Relaxed point defects in BaMg2Si2 (I4/mmm)

Each is one defect in a periodic cell, named by the atoms that it adds and removes. Nearby atoms may have rearranged, and its site needn't be the most stable one. Unless it was free, the lattice is the bulk crystal's, which may come from another functional.

One Ba vacancy (Ba9Mg20Si20), relaxed in r2SCAN:
49
Lattice="-9.3038 4.6519 0 -6.9778 -6.9778 -5.5127 -11.6297 -6.9778 5.5127" pbc="T T T"
Si -13.932 -4.689 -4.293
Si -9.327 -4.622 -4.294
Mg -9.227 -6.982 -2.866
Mg -6.981 -4.73 -2.865
Mg -16.285 -4.582 -2.857
Mg -14.037 -2.333 -2.865
Mg -11.629 -9.311 -2.765
Mg -18.611 -6.983 -2.764
Mg -13.95 -6.981 -2.763
Mg -11.631 -4.655 -2.77
Mg -9.315 -2.326 -2.762
Mg -11.631 0 -2.754
Si -6.99 -2.357 -1.252
Si -16.252 -11.59 -1.221
Si -20.928 -6.967 -1.214
Si -11.609 -6.977 -1.241
Si -16.28 -6.945 -1.239
Si -16.289 -2.327 -1.221
Si -11.657 -2.337 -1.237
Si -11.664 2.292 -1.223
Ba -23.28 -9.296 0.003
Ba -18.603 -9.308 0.005
Ba -13.936 -9.279 0.035
Ba -13.956 -4.652 0
Ba -9.311 -4.675 -0.005
Ba -18.601 -4.629 0.005
Ba -13.976 -0.025 -0.035
Ba -9.308 0.004 -0.005
Ba -4.632 -0.008 -0.003
Si -16.247 -11.596 1.223
Si -16.254 -6.967 1.237
Si -11.622 -6.976 1.221
Si -11.631 -2.359 1.239
Si -16.303 -2.327 1.241
Si -6.983 -2.337 1.214
Si -11.66 2.286 1.221
Si -20.922 -6.947 1.252
Mg -16.281 -9.303 2.754
Mg -18.596 -6.978 2.762
Mg -16.28 -4.649 2.77
Mg -13.961 -2.322 2.763
Mg -9.3 -2.32 2.764
Mg -16.282 0.007 2.765
Mg -13.875 -6.971 2.865
Mg -11.626 -4.722 2.857
Mg -20.93 -4.573 2.865
Mg -18.684 -2.321 2.866
Si -18.585 -4.682 4.294
Si -13.98 -4.615 4.293

One Mg vacancy (Ba10Mg19Si20), relaxed in r2SCAN:
49
Lattice="-9.3038 4.6519 0 -6.9778 -6.9778 -5.5127 -11.6297 -6.9778 5.5127" pbc="T T T"
Ba -6.978 -6.86 -5.368
Si -9.404 -4.653 -4.296
Si -14.008 -4.649 -4.274
Mg -11.635 -9.32 -2.778
Mg -18.633 -7.016 -2.768
Mg -9.285 -6.959 -2.765
Mg -11.674 -4.647 -2.784
Mg -13.986 -2.304 -2.756
Mg -9.27 -2.35 -2.762
Mg -11.578 0.006 -2.778
Mg -13.972 -6.989 -2.747
Mg -16.309 -4.705 -2.735
Si -11.632 -2.325 -1.257
Si -16.253 -11.624 -1.217
Si -20.938 -6.986 -1.225
Si -16.305 -7.033 -1.219
Si -11.627 -6.972 -1.249
Si -16.285 -2.441 -1.224
Si -6.977 -2.208 -1.219
Si -11.63 2.332 -1.232
Ba -9.19 -4.65 -0.151
Ba -14.064 -0.002 -0.151
Ba -23.253 -9.301 0.004
Ba -13.939 -9.302 -0.001
Ba -18.611 -4.662 -0.011
Ba -13.955 -4.663 -0.003
Ba -9.315 0.007 -0.008
Ba -4.654 0.009 0.002
Ba -18.603 -9.416 0.137
Si -16.166 -11.626 1.22
Si -20.88 -6.977 1.24
Si -16.271 -6.982 1.239
Si -11.608 -6.965 1.216
Si -16.277 -2.346 1.211
Si -11.626 -2.341 1.201
Si -6.983 -2.309 1.217
Si -11.644 2.316 1.23
Mg -11.603 -4.65 2.748
Mg -13.943 -2.326 2.748
Mg -16.28 -0.004 2.727
Mg -16.299 -9.321 2.759
Mg -13.933 -6.97 2.77
Mg -18.594 -6.927 2.781
Mg -20.921 -4.615 2.774
Mg -16.28 -4.64 2.758
Mg -9.315 -2.353 2.753
Mg -18.608 -2.294 2.755
Si -18.616 -4.594 4.298
Si -13.967 -4.649 4.285

One Si vacancy (Ba10Mg20Si19), relaxed in r2SCAN:
49
Lattice="-9.3038 4.6519 0 -6.9778 -6.9778 -5.5127 -11.6297 -6.9778 5.5127" pbc="T T T"
Ba -16.281 -2.333 -5.45
Si -13.953 -4.674 -4.284
Si -9.314 -4.657 -4.285
Mg -13.938 -2.335 -2.869
Mg -13.934 -6.975 -2.762
Mg -9.3 -6.985 -2.847
Mg -11.632 -4.651 -2.76
Mg -6.99 -4.67 -2.844
Mg -16.285 -4.645 -2.847
Mg -9.338 -2.342 -2.771
Mg -11.641 -0.02 -2.766
Mg -11.62 -9.299 -2.744
Mg -18.6 -6.967 -2.747
Si -11.654 2.308 -1.253
Si -16.286 -11.586 -1.214
Si -11.561 -6.971 -1.234
Si -20.904 -6.948 -1.198
Si -16.254 -6.902 -1.226
Si -7.009 -2.407 -1.234
Si -11.699 -2.334 -1.227
Ba -23.245 -9.297 -0.096
Ba -18.614 -9.277 -0.018
Ba -13.939 -9.292 0.013
Ba -9.295 -4.675 0.042
Ba -13.965 -4.633 0.041
Ba -13.987 -0.034 0.018
Ba -9.323 -0.03 -0.03
Ba -4.665 -0.015 -0.036
Ba -18.581 -4.619 0.055
Si -16.286 -11.619 1.232
Si -11.621 -6.971 1.241
Si -6.973 -2.336 1.245
Si -11.644 2.309 1.208
Si -20.927 -6.967 1.261
Si -16.28 -6.968 1.251
Si -11.634 -2.328 1.252
Si -16.279 -2.322 1.368
Mg -16.299 -9.316 2.75
Mg -18.615 -7 2.756
Mg -13.943 -6.977 2.768
Mg -11.625 -4.66 2.781
Mg -20.937 -4.639 2.777
Mg -16.279 -4.613 2.799
Mg -18.578 -2.318 2.812
Mg -13.987 -2.317 2.802
Mg -9.298 -2.3 2.755
Mg -16.273 -0.028 2.805
Si -18.623 -4.687 4.295
Si -13.943 -4.665 4.292
